Relaxed structures from a DFT study of Ag on Al's site at the 1/2⟨110⟩ 60° dislocation in Al (Fm-3m)

They can include metastable forms and reference structures, such as a clean host or a free molecule. Learned potentials proposed many of the starting structures, and made any amorphous part.

The defect in the dipole's cell (AgAl629), relaxed in PBEsol with the first 429 atoms held:
630
Lattice="43.3893 0 -0.7098 1.2841 27.7781 0.7352 0 0 8.5178" pbc="T T T"
Al 25.912 0.876 -0.267
Al 20.826 1.059 -0.305
Al 22.583 3.271 -0.233
Al 24.313 5.518 -0.17
Al 21.109 7.94 -0.125
Al 22.811 10.21 -0.08
Al 24.48 12.485 -0.044
Al 26.127 14.764 -0.018
Al 29.335 19.42 0.063
Al 27.115 21.808 0.186
Al 3.698 10.674 0.251
Al 32.484 21.824 0.323
Al 28.861 24.051 0.342
Al 23.665 24.211 0.286
Al 25.457 26.413 0.371
Al 30.59 26.328 0.469
Al 34.118 24.101 0.629
Al 2.873 1.386 0.794
Al 4.491 3.717 0.83
Al 37.713 21.954 0.808
Al 39.265 24.295 0.781
Al 44.328 24.488 0.819
Al 41.233 19.77 0.943
Al 42.745 22.14 0.854
Al 8.019 1.49 0.991
Al 23.372 0.953 1.127
Al 18.273 1.177 1.109
Al 13.153 1.408 1.09
Al 9.747 3.768 1.118
Al 6.125 5.994 1.135
Al 36.403 19.545 1.119
Al 25.104 3.194 1.203
Al 20.053 3.373 1.179
Al 14.944 3.61 1.175
Al 21.814 5.596 1.242
Al 16.768 5.804 1.251
Al 11.492 6.012 1.274
Al 23.559 7.853 1.292
Al 18.676 8.045 1.302
Al 13.914 8.303 1.338
Al 9.278 8.399 1.398
Al 20.391 10.314 1.353
Al 15.6 10.571 1.396
Al 22.07 12.585 1.393
Al 17.28 12.84 1.433
Al 23.725 14.857 1.426
Al 31.666 19.453 1.421
Al 10.841 10.766 1.463
Al 12.485 13.056 1.479
Al 18.94 15.113 1.468
Al 14.131 15.335 1.505
Al 9.285 15.421 1.545
Al 25.39 17.122 1.455
Al 20.624 17.385 1.509
Al 15.8 17.611 1.541
Al 27.021 19.411 1.516
Al 2.543 26.828 1.519
Al 4.59 8.361 1.597
Al 6.091 10.733 1.584
Al 7.673 13.087 1.55
Al 4.438 15.35 1.617
Al 1.169 17.57 1.647
Al 6.042 17.709 1.586
Al 10.927 17.733 1.557
Al 22.338 19.655 1.564
Al 2.744 19.945 1.594
Al 17.502 19.881 1.586
Al 12.593 20.028 1.586
Al 7.667 20.05 1.58
Al 29.827 21.796 1.633
Al 24.432 21.901 1.617
Al 19.306 22.127 1.638
Al 4.342 22.299 1.57
Al 14.298 22.302 1.631
Al 9.317 22.37 1.6
Al 5.97 24.639 1.578
Al 7.621 26.969 1.622
Al 2.851 12.971 1.67
Al 26.252 24.1 1.717
Al 21.102 24.333 1.704
Al 16.026 24.549 1.694
Al 10.992 24.67 1.651
Al 12.698 26.944 1.728
Al 28.019 26.343 1.823
Al 22.895 26.523 1.777
Al 17.784 26.762 1.766
Al 31.489 24.067 1.857
Al 35.144 21.873 2.079
Al 36.709 24.197 2.152
Al 41.802 24.394 2.223
Al 5.437 1.463 2.298
Al 43.678 19.864 2.326
Al 40.24 22.048 2.268
Al 7.12 3.751 2.441
Al 42.132 17.473 2.403
Al 38.805 19.665 2.425
Al 20.826 1.059 2.534
Al 15.714 1.298 2.523
Al 10.59 1.477 2.476
Al 25.912 0.876 2.572
Al 22.583 3.271 2.606
Al 17.508 3.488 2.596
Al 12.357 3.721 2.583
Al 24.312 5.518 2.669
Al 19.304 5.694 2.663
Al 14.176 5.92 2.684
Al 8.78 6.023 2.666
Al 21.109 7.94 2.714
Al 16.274 8.166 2.736
Al 34.022 19.457 2.706
Al 11.592 8.408 2.785
Al 22.811 10.21 2.76
Al 17.988 10.436 2.791
Al 13.221 10.698 2.846
Al 24.48 12.485 2.796
Al 19.672 12.708 2.832
Al 26.127 14.764 2.822
Al 27.771 17.053 2.838
Al 6.946 8.365 2.88
Al 8.466 10.761 2.934
Al 14.886 12.964 2.875
Al 10.078 13.096 2.929
Al 21.332 14.981 2.868
Al 16.541 15.235 2.907
Al 11.711 15.399 2.942
Al 23.012 17.25 2.905
Al 18.22 17.507 2.947
Al 29.335 19.42 2.902
Al 5.264 13.044 3.023
Al 6.861 15.402 2.995
Al 3.602 17.651 3.031
Al 8.484 17.739 2.988
Al 13.367 17.689 2.969
Al 24.698 19.518 2.963
Al 19.935 19.776 2.998
Al 5.204 20.01 3.003
Al 15.051 19.967 3.008
Al 10.131 20.057 3.002
Al 27.115 21.808 3.026
Al 1.852 22.226 2.984
Al 6.83 22.35 3.002
Al 11.806 22.353 3.037
Al 3.457 24.572 2.968
Al 8.481 24.676 3.034
Al 5.082 26.911 2.983
Al 3.698 10.674 3.091
Al 2.017 15.271 3.087
Al 21.842 22.017 3.05
Al 16.796 22.224 3.058
Al 23.665 24.211 3.125
Al 18.557 24.448 3.121
Al 13.506 24.626 3.097
Al 10.161 26.978 3.105
Al 32.484 21.824 3.162
Al 28.861 24.051 3.181
Al 25.457 26.413 3.21
Al 20.337 26.644 3.191
Al 15.237 26.868 3.173
Al 30.59 26.328 3.308
Al 34.118 24.101 3.468
Al 2.873 1.386 3.633
Al 37.713 21.954 3.647
Al 39.265 24.295 3.62
Al 4.491 3.717 3.669
Al 42.745 22.14 3.694
Al 44.328 24.488 3.658
Al 8.019 1.49 3.83
Al 41.233 19.77 3.782
Al 18.273 1.177 3.948
Al 13.153 1.408 3.929
Al 23.372 0.953 3.966
Al 25.104 3.194 4.042
Al 20.053 3.373 4.018
Al 14.944 3.61 4.014
Al 9.747 3.768 3.958
Al 6.125 5.994 3.974
Al 36.403 19.545 3.958
Al 21.814 5.596 4.082
Al 16.768 5.804 4.09
Al 11.492 6.012 4.114
Al 23.559 7.853 4.131
Al 18.676 8.045 4.142
Al 13.914 8.303 4.177
Al 9.278 8.399 4.238
Al 20.391 10.314 4.192
Al 15.6 10.571 4.235
Al 22.07 12.585 4.233
Al 10.841 10.766 4.302
Al 17.28 12.84 4.272
Al 12.485 13.056 4.318
Al 23.725 14.857 4.265
Al 18.94 15.113 4.308
Al 14.131 15.335 4.344
Al 25.39 17.122 4.294
Al 20.624 17.385 4.349
Al 31.666 19.453 4.26
Al 4.59 8.361 4.436
Al 6.091 10.733 4.423
Al 7.673 13.087 4.389
Al 9.285 15.421 4.384
Al 15.8 17.611 4.38
Al 6.042 17.709 4.425
Al 10.927 17.733 4.397
Al 27.021 19.411 4.355
Al 22.338 19.655 4.403
Al 2.744 19.945 4.433
Al 17.502 19.881 4.426
Al 12.593 20.028 4.425
Al 7.667 20.05 4.419
Al 4.342 22.299 4.409
Al 9.317 22.37 4.44
Al 5.97 24.639 4.417
Al 2.543 26.828 4.358
Al 2.851 12.971 4.509
Al 4.438 15.35 4.456
Al 1.169 17.57 4.487
Al 29.827 21.796 4.472
Al 24.432 21.901 4.456
Al 19.306 22.127 4.477
Al 14.298 22.302 4.47
Al 21.102 24.333 4.543
Al 16.026 24.549 4.533
Al 10.992 24.67 4.49
Al 7.621 26.969 4.461
Al 26.252 24.1 4.556
Al 22.895 26.523 4.617
Al 17.784 26.762 4.605
Al 12.698 26.944 4.567
Al 31.489 24.067 4.696
Al 28.019 26.343 4.662
Al 35.144 21.873 4.918
Al 36.709 24.197 4.991
Al 5.437 1.463 5.137
Al 40.24 22.048 5.107
Al 41.802 24.394 5.062
Al 42.132 17.473 5.243
Al 43.678 19.864 5.165
Al 10.59 1.477 5.316
Al 7.12 3.751 5.281
Al 38.805 19.665 5.265
Al 25.912 0.876 5.411
Al 20.826 1.059 5.374
Al 15.714 1.298 5.362
Al 22.583 3.271 5.445
Al 17.508 3.488 5.436
Al 12.357 3.721 5.422
Al 24.312 5.518 5.508
Al 19.304 5.694 5.502
Al 14.176 5.92 5.523
Al 8.78 6.023 5.506
Al 34.022 19.457 5.545
Al 21.109 7.94 5.553
Al 16.274 8.166 5.576
Al 11.592 8.408 5.624
Al 22.811 10.21 5.599
Al 17.988 10.436 5.63
Al 24.48 12.485 5.635
Al 6.946 8.365 5.72
Al 13.221 10.698 5.685
Al 19.672 12.708 5.671
Al 14.886 12.964 5.714
Al 26.127 14.764 5.661
Al 21.332 14.981 5.707
Al 16.541 15.235 5.746
Al 27.771 17.053 5.677
Al 23.012 17.25 5.744
Al 29.335 19.42 5.742
Al 8.466 10.761 5.773
Al 10.078 13.096 5.768
Al 6.861 15.402 5.835
Al 11.711 15.399 5.781
Al 18.22 17.507 5.787
Al 8.484 17.739 5.827
Al 13.367 17.689 5.809
Al 24.698 19.518 5.802
Al 19.935 19.776 5.837
Al 5.204 20.01 5.842
Al 15.051 19.967 5.847
Al 10.131 20.057 5.841
Al 1.852 22.226 5.823
Al 6.83 22.35 5.841
Al 3.457 24.572 5.807
Al 5.082 26.911 5.823
Al 3.698 10.674 5.93
Al 5.264 13.044 5.863
Al 2.017 15.271 5.926
Al 3.602 17.651 5.871
Al 27.115 21.808 5.865
Al 21.842 22.017 5.889
Al 16.796 22.224 5.897
Al 11.806 22.353 5.877
Al 13.506 24.626 5.936
Al 8.481 24.676 5.873
Al 10.161 26.978 5.945
Al 32.484 21.824 6.002
Al 28.861 24.051 6.02
Al 23.665 24.211 5.965
Al 18.557 24.448 5.96
Al 25.457 26.413 6.049
Al 20.337 26.644 6.031
Al 15.237 26.868 6.012
Al 30.59 26.328 6.147
Al 34.118 24.101 6.307
Al 2.873 1.386 6.472
Al 4.491 3.717 6.508
Al 37.713 21.954 6.486
Al 42.745 22.14 6.533
Al 39.265 24.295 6.459
Al 44.328 24.488 6.497
Al 41.233 19.77 6.622
Al 8.019 1.49 6.669
Al 23.372 0.953 6.806
Al 18.273 1.177 6.787
Al 13.153 1.408 6.769
Al 9.747 3.768 6.797
Al 6.125 5.994 6.814
Al 36.403 19.545 6.797
Al 25.104 3.194 6.882
Al 20.053 3.373 6.858
Al 14.944 3.61 6.853
Al 21.814 5.596 6.921
Al 16.768 5.804 6.929
Al 11.493 6.012 6.953
Al 23.559 7.853 6.971
Al 18.676 8.045 6.981
Al 13.914 8.303 7.016
Al 20.391 10.314 7.032
Al 9.278 8.399 7.077
Al 15.6 10.571 7.074
Al 10.841 10.766 7.142
Al 22.07 12.585 7.072
Al 17.28 12.84 7.112
Al 23.725 14.857 7.105
Al 18.94 15.113 7.147
Al 25.39 17.122 7.134
Al 31.666 19.453 7.1
Al 7.673 13.087 7.228
Al 12.485 13.056 7.157
Al 14.131 15.335 7.183
Al 9.285 15.421 7.223
Al 20.624 17.385 7.188
Al 15.8 17.611 7.219
Al 10.927 17.733 7.236
Al 27.021 19.411 7.194
Al 22.338 19.655 7.243
Al 4.342 22.299 7.248
Al 2.543 26.828 7.197
Al 4.59 8.361 7.275
Al 6.091 10.733 7.262
Al 2.851 12.971 7.348
Al 4.438 15.35 7.295
Al 1.169 17.57 7.326
Al 6.042 17.709 7.265
Al 2.744 19.945 7.273
Al 17.502 19.881 7.265
Al 12.593 20.028 7.264
Al 7.667 20.05 7.258
Al 29.827 21.796 7.312
Al 24.432 21.901 7.295
Al 19.306 22.127 7.316
Al 14.298 22.302 7.31
Al 9.317 22.37 7.279
Al 5.97 24.639 7.256
Al 10.992 24.67 7.33
Al 7.621 26.969 7.301
Al 26.252 24.1 7.396
Al 21.102 24.333 7.382
Al 16.026 24.549 7.372
Al 17.784 26.762 7.445
Al 12.698 26.944 7.406
Al 31.489 24.067 7.536
Al 28.019 26.343 7.502
Al 22.895 26.523 7.456
Al 35.144 21.873 7.758
Al 36.709 24.197 7.831
Al 40.24 22.048 7.947
Al 41.802 24.394 7.901
Al 5.437 1.463 7.977
Al 43.678 19.864 8.005
Al 7.12 3.751 8.12
Al 42.132 17.473 8.082
Al 38.805 19.665 8.104
Al 15.714 1.298 8.202
Al 10.59 1.477 8.155
Al 17.508 3.488 8.275
Al 12.357 3.721 8.262
Al 19.304 5.694 8.341
Al 8.78 6.023 8.345
Al 14.176 5.92 8.362
Al 16.274 8.166 8.415
Al 34.022 19.457 8.385
Al 11.592 8.408 8.464
Al 17.988 10.436 8.47
Al 13.221 10.698 8.524
Al 19.672 12.708 8.511
Al 21.332 14.981 8.546
Al 27.771 17.053 8.516
Al 6.946 8.365 8.559
Al 8.466 10.761 8.613
Al 14.886 12.964 8.553
Al 10.078 13.096 8.607
Al 16.541 15.235 8.586
Al 11.711 15.399 8.621
Al 23.012 17.25 8.583
Al 18.22 17.507 8.626
Al 13.367 17.689 8.648
Al 24.698 19.518 8.641
Al 3.457 24.572 8.647
Al 5.264 13.044 8.702
Al 6.861 15.402 8.674
Al 3.602 17.651 8.71
Al 8.484 17.739 8.667
Al 19.935 19.776 8.677
Al 5.204 20.01 8.681
Al 15.051 19.967 8.687
Al 10.131 20.057 8.68
Al 21.842 22.017 8.728
Al 1.852 22.226 8.663
Al 16.796 22.224 8.737
Al 6.83 22.35 8.681
Al 11.806 22.353 8.716
Al 8.481 24.676 8.713
Al 5.082 26.911 8.662
Al 2.017 15.271 8.766
Al 18.557 24.448 8.8
Al 13.506 24.626 8.776
Al 10.161 26.978 8.784
Al 20.337 26.644 8.87
Al 15.237 26.868 8.852
Al 42.287 10.454 -0.294
Al 39.008 12.645 -0.263
Al 30.99 0.85 -0.162
Al 27.617 3.148 -0.19
Al 40.776 8.046 -0.191
Al 37.444 10.25 -0.183
Al 34.17 12.475 -0.155
Al 36.068 0.987 -0.059
Al 32.641 3.18 -0.118
Al 37.676 3.324 -0.067
Al 29.289 5.448 -0.14
Al 34.267 5.517 -0.105
Al 39.256 5.677 -0.104
Al 26.017 7.792 -0.125
Al 30.936 7.771 -0.118
Al 35.867 7.872 -0.134
Al 27.682 10.087 -0.096
Al 32.569 10.11 -0.126
Al 29.324 12.399 -0.084
Al 30.939 14.733 -0.087
Al 41.157 1.185 -0.003
Al 42.736 3.521 -0.033
Al 2.21 8.272 0.344
Al 0.9 5.862 0.651
Al 35.736 26.43 0.668
Al 40.846 26.63 0.753
Al 42.992 15.172 1.013
Al 39.718 17.365 1.042
Al 41.42 12.756 1.094
Al 38.17 14.948 1.141
Al 28.449 0.841 1.194
Al 43.2 8.151 1.165
Al 39.87 10.342 1.187
Al 36.591 12.547 1.214
Al 34.914 17.144 1.211
Al 33.529 0.907 1.316
Al 30.13 3.144 1.266
Al 35.155 3.244 1.331
Al 26.804 5.467 1.263
Al 31.779 5.47 1.298
Al 36.758 5.594 1.317
Al 41.765 5.766 1.321
Al 28.477 7.764 1.299
Al 33.409 7.81 1.298
Al 38.319 7.952 1.262
Al 25.244 10.132 1.331
Al 30.124 10.084 1.313
Al 35.008 10.165 1.267
Al 31.747 12.419 1.306
Al 33.347 14.777 1.278
Al 38.611 1.083 1.392
Al 40.202 3.422 1.366
Al 26.9 12.422 1.359
Al 28.533 14.724 1.373
Al 30.145 17.058 1.368
Al 1.299 10.569 1.762
Al 33.173 26.355 2.002
Al 1.903 3.619 2.147
Al 38.295 26.529 2.141
Al 0.317 1.288 2.159
Al 3.463 5.945 2.214
Al 43.391 26.731 2.198
Al 43.831 12.87 2.448
Al 42.287 10.453 2.546
Al 40.58 15.062 2.493
Al 37.314 17.249 2.537
Al 27.617 3.148 2.648
Al 40.776 8.045 2.645
Al 37.444 10.25 2.647
Al 39.009 12.647 2.577
Al 35.76 14.85 2.631
Al 30.99 0.85 2.677
Al 32.64 3.179 2.722
Al 29.29 5.448 2.7
Al 34.266 5.516 2.724
Al 39.255 5.676 2.738
Al 26.017 7.792 2.714
Al 30.936 7.771 2.719
Al 35.867 7.872 2.702
Al 27.683 10.087 2.743
Al 32.568 10.11 2.717
Al 34.17 12.474 2.683
Al 32.521 17.086 2.717
Al 36.067 0.987 2.782
Al 41.156 1.186 2.836
Al 37.675 3.322 2.769
Al 42.736 3.522 2.809
Al 29.325 12.399 2.757
Al 30.939 14.733 2.751
Al 2.21 8.272 3.183
Al 0.899 5.864 3.49
Al 35.736 26.43 3.506
Al 40.845 26.63 3.592
Al 41.422 12.757 3.933
Al 42.991 15.172 3.853
Al 39.718 17.365 3.882
Al 28.45 0.841 4.034
Al 43.199 8.152 4.004
Al 39.868 10.344 4.025
Al 38.17 14.951 3.98
Al 30.128 3.144 4.104
Al 26.802 5.466 4.102
Al 31.782 5.47 4.138
Al 28.476 7.763 4.139
Al 33.4 7.81 4.136
Al 38.334 7.953 4.098
Al 35.006 10.174 4.106
Al 31.748 12.419 4.145
Al 36.593 12.546 4.053
Al 33.348 14.778 4.118
Al 34.914 17.145 4.051
Al 33.531 0.905 4.155
Al 38.609 1.083 4.232
Al 35.155 3.249 4.171
Al 40.2 3.42 4.206
Al 36.764 5.584 4.153
Al 41.763 5.768 4.16
Al 25.244 10.132 4.171
Al 30.124 10.082 4.153
Al 26.9 12.42 4.199
Al 28.534 14.724 4.212
Al 30.146 17.058 4.206
Al 1.3 10.57 4.602
Al 33.175 26.356 4.84
Al 0.315 1.288 4.998
Al 1.901 3.62 4.986
Al 38.294 26.527 4.98
Al 43.391 26.731 5.037
Al 3.464 5.944 5.053
Al 43.831 12.87 5.288
Al 40.579 15.06 5.334
Al 42.285 10.453 5.385
Al 39.011 12.65 5.415
Al 37.314 17.249 5.378
Al 30.99 0.85 5.516
Al 27.616 3.148 5.488
Al 29.291 5.448 5.539
Ag 35.872 7.864 5.54
Al 40.769 8.047 5.485
Al 37.446 10.254 5.49
Al 34.174 12.469 5.523
Al 35.76 14.849 5.471
Al 36.067 0.99 5.62
Al 32.638 3.176 5.561
Al 37.671 3.33 5.61
Al 42.734 3.522 5.647
Al 34.264 5.513 5.569
Al 39.267 5.67 5.575
Al 26.016 7.793 5.554
Al 30.943 7.77 5.56
Al 27.684 10.086 5.583
Al 32.559 10.116 5.554
Al 29.325 12.398 5.595
Al 30.94 14.732 5.591
Al 32.52 17.088 5.557
Al 41.154 1.187 5.676
Al 2.211 8.271 6.022
Al 0.897 5.864 6.328
Al 35.737 26.43 6.344
Al 40.846 26.629 6.431
Al 42.991 15.171 6.692
Al 39.717 17.365 6.722
Al 43.2 8.153 6.842
Al 41.422 12.755 6.774
Al 38.169 14.95 6.821
Al 28.449 0.841 6.872
Al 30.127 3.144 6.944
Al 26.803 5.466 6.941
Al 38.331 7.952 6.942
Al 35.006 10.172 6.946
Al 39.867 10.342 6.864
Al 36.592 12.545 6.892
Al 34.914 17.146 6.89
Al 33.53 0.905 6.995
Al 35.155 3.248 7.009
Al 40.2 3.421 7.045
Al 31.781 5.47 6.976
Al 36.765 5.583 6.998
Al 41.763 5.768 6.999
Al 28.476 7.763 6.977
Al 33.399 7.81 6.977
Al 25.244 10.131 7.01
Al 30.124 10.081 6.991
Al 26.9 12.42 7.037
Al 31.748 12.42 6.983
Al 33.348 14.779 6.957
Al 30.145 17.058 7.046
Al 38.61 1.083 7.07
Al 28.534 14.723 7.051
Al 1.301 10.571 7.441
Al 33.173 26.356 7.679
Al 0.315 1.288 7.837
Al 1.901 3.62 7.824
Al 38.295 26.528 7.819
Al 3.465 5.944 7.893
Al 43.391 26.73 7.876
Al 43.831 12.87 8.128
Al 40.58 15.061 8.173
Al 37.314 17.249 8.216
Al 35.76 14.851 8.309
Al 32.521 17.086 8.397

The host alone in the perfect supercell (Al243), relaxed in PBEsol:
243
Lattice="22.1298 0 1.4196 12.2943 20.8642 1.4196 0 0 8.5178" pbc="T T T"
Al 0 0 0
Al 2.459 0 1.42
Al 7.377 0 1.42
Al 12.294 0 1.42
Al 17.212 0 1.42
Al 4.098 2.318 1.42
Al 9.016 2.318 1.42
Al 13.934 2.318 1.42
Al 18.851 2.318 1.42
Al 5.737 4.636 1.42
Al 10.655 4.636 1.42
Al 15.573 4.636 1.42
Al 7.377 6.955 1.42
Al 12.294 6.955 1.42
Al 17.212 6.955 1.42
Al 9.016 9.273 1.42
Al 13.934 9.273 1.42
Al 10.655 11.591 1.42
Al 15.573 11.591 1.42
Al 12.294 13.909 1.42
Al 13.934 16.228 1.42
Al 0 0 2.839
Al 4.918 0 2.839
Al 9.835 0 2.839
Al 14.753 0 2.839
Al 19.671 0 2.839
Al 1.639 2.318 2.839
Al 6.557 2.318 2.839
Al 11.475 2.318 2.839
Al 16.392 2.318 2.839
Al 21.31 2.318 2.839
Al 3.278 4.636 2.839
Al 8.196 4.636 2.839
Al 13.114 4.636 2.839
Al 18.032 4.636 2.839
Al 22.949 4.636 2.839
Al 4.918 6.955 2.839
Al 9.835 6.955 2.839
Al 14.753 6.955 2.839
Al 19.671 6.955 2.839
Al 24.589 6.955 2.839
Al 6.557 9.273 2.839
Al 11.475 9.273 2.839
Al 16.392 9.273 2.839
Al 21.31 9.273 2.839
Al 26.228 9.273 2.839
Al 8.196 11.591 2.839
Al 13.114 11.591 2.839
Al 18.032 11.591 2.839
Al 22.949 11.591 2.839
Al 27.867 11.591 2.839
Al 9.835 13.909 2.839
Al 14.753 13.909 2.839
Al 19.671 13.909 2.839
Al 24.589 13.909 2.839
Al 29.506 13.909 2.839
Al 11.475 16.228 2.839
Al 16.392 16.228 2.839
Al 21.31 16.228 2.839
Al 26.228 16.228 2.839
Al 31.146 16.228 2.839
Al 13.114 18.546 2.839
Al 18.032 18.546 2.839
Al 22.949 18.546 2.839
Al 27.867 18.546 2.839
Al 32.785 18.546 2.839
Al 2.459 0 4.259
Al 7.377 0 4.259
Al 12.294 0 4.259
Al 17.212 0 4.259
Al 4.098 2.318 4.259
Al 9.016 2.318 4.259
Al 13.934 2.318 4.259
Al 18.851 2.318 4.259
Al 5.737 4.636 4.259
Al 10.655 4.636 4.259
Al 15.573 4.636 4.259
Al 20.491 4.636 4.259
Al 7.377 6.955 4.259
Al 12.294 6.955 4.259
Al 17.212 6.955 4.259
Al 22.13 6.955 4.259
Al 9.016 9.273 4.259
Al 13.934 9.273 4.259
Al 18.851 9.273 4.259
Al 23.769 9.273 4.259
Al 10.655 11.591 4.259
Al 15.573 11.591 4.259
Al 20.491 11.591 4.259
Al 25.408 11.591 4.259
Al 12.294 13.909 4.259
Al 17.212 13.909 4.259
Al 22.13 13.909 4.259
Al 27.048 13.909 4.259
Al 13.934 16.228 4.259
Al 18.851 16.228 4.259
Al 23.769 16.228 4.259
Al 28.687 16.228 4.259
Al 15.573 18.546 4.259
Al 20.491 18.546 4.259
Al 25.408 18.546 4.259
Al 30.326 18.546 4.259
Al 0 0 5.678
Al 4.918 0 5.678
Al 9.835 0 5.678
Al 14.753 0 5.678
Al 19.671 0 5.678
Al 1.639 2.318 5.678
Al 6.557 2.318 5.678
Al 11.475 2.318 5.678
Al 16.392 2.318 5.678
Al 21.31 2.318 5.678
Al 3.278 4.636 5.678
Al 8.196 4.636 5.678
Al 13.114 4.636 5.678
Al 18.032 4.636 5.678
Al 22.949 4.636 5.678
Al 4.918 6.955 5.678
Al 9.835 6.955 5.678
Al 14.753 6.955 5.678
Al 19.671 6.955 5.678
Al 24.589 6.955 5.678
Al 6.557 9.273 5.678
Al 11.475 9.273 5.678
Al 16.392 9.273 5.678
Al 21.31 9.273 5.678
Al 26.228 9.273 5.678
Al 8.196 11.591 5.678
Al 13.114 11.591 5.678
Al 18.032 11.591 5.678
Al 22.949 11.591 5.678
Al 27.867 11.591 5.678
Al 9.835 13.909 5.678
Al 14.753 13.909 5.678
Al 19.671 13.909 5.678
Al 24.589 13.909 5.678
Al 29.506 13.909 5.678
Al 11.475 16.228 5.678
Al 16.392 16.228 5.678
Al 21.31 16.228 5.678
Al 26.228 16.228 5.678
Al 31.146 16.228 5.678
Al 13.114 18.546 5.678
Al 18.032 18.546 5.678
Al 22.949 18.546 5.678
Al 27.867 18.546 5.678
Al 32.785 18.546 5.678
Al 2.459 0 7.098
Al 7.377 0 7.098
Al 12.294 0 7.098
Al 17.212 0 7.098
Al 4.098 2.318 7.098
Al 9.016 2.318 7.098
Al 13.934 2.318 7.098
Al 18.851 2.318 7.098
Al 5.737 4.636 7.098
Al 10.655 4.636 7.098
Al 15.573 4.636 7.098
Al 20.491 4.636 7.098
Al 7.377 6.955 7.098
Al 12.294 6.955 7.098
Al 17.212 6.955 7.098
Al 22.13 6.955 7.098
Al 9.016 9.273 7.098
Al 13.934 9.273 7.098
Al 18.851 9.273 7.098
Al 23.769 9.273 7.098
Al 10.655 11.591 7.098
Al 15.573 11.591 7.098
Al 20.491 11.591 7.098
Al 25.408 11.591 7.098
Al 12.294 13.909 7.098
Al 17.212 13.909 7.098
Al 22.13 13.909 7.098
Al 27.048 13.909 7.098
Al 13.934 16.228 7.098
Al 18.851 16.228 7.098
Al 23.769 16.228 7.098
Al 28.687 16.228 7.098
Al 15.573 18.546 7.098
Al 20.491 18.546 7.098
Al 25.408 18.546 7.098
Al 30.326 18.546 7.098
Al 4.918 0 8.518
Al 9.835 0 8.518
Al 14.753 0 8.518
Al 19.671 0 8.518
Al 1.639 2.318 8.518
Al 6.557 2.318 8.518
Al 11.475 2.318 8.518
Al 16.392 2.318 8.518
Al 21.31 2.318 8.518
Al 3.278 4.636 8.518
Al 8.196 4.636 8.518
Al 13.114 4.636 8.518
Al 18.032 4.636 8.518
Al 22.949 4.636 8.518
Al 4.918 6.955 8.518
Al 9.835 6.955 8.518
Al 14.753 6.955 8.518
Al 19.671 6.955 8.518
Al 24.589 6.955 8.518
Al 6.557 9.273 8.518
Al 11.475 9.273 8.518
Al 16.392 9.273 8.518
Al 21.31 9.273 8.518
Al 26.228 9.273 8.518
Al 8.196 11.591 8.518
Al 13.114 11.591 8.518
Al 18.032 11.591 8.518
Al 22.949 11.591 8.518
Al 27.867 11.591 8.518
Al 9.835 13.909 8.518
Al 14.753 13.909 8.518
Al 19.671 13.909 8.518
Al 24.589 13.909 8.518
Al 29.506 13.909 8.518
Al 11.475 16.228 8.518
Al 16.392 16.228 8.518
Al 21.31 16.228 8.518
Al 26.228 16.228 8.518
Al 31.146 16.228 8.518
Al 13.114 18.546 8.518
Al 18.032 18.546 8.518
Al 22.949 18.546 8.518
Al 27.867 18.546 8.518
Al 32.785 18.546 8.518
Al 20.491 4.636 9.937
Al 22.13 6.955 9.937
Al 18.851 9.273 9.937
Al 23.769 9.273 9.937
Al 20.491 11.591 9.937
Al 25.408 11.591 9.937
Al 17.212 13.909 9.937
Al 22.13 13.909 9.937
Al 27.048 13.909 9.937
Al 18.851 16.228 9.937
Al 23.769 16.228 9.937
Al 28.687 16.228 9.937
Al 15.573 18.546 9.937
Al 20.491 18.546 9.937
Al 25.408 18.546 9.937
Al 30.326 18.546 9.937
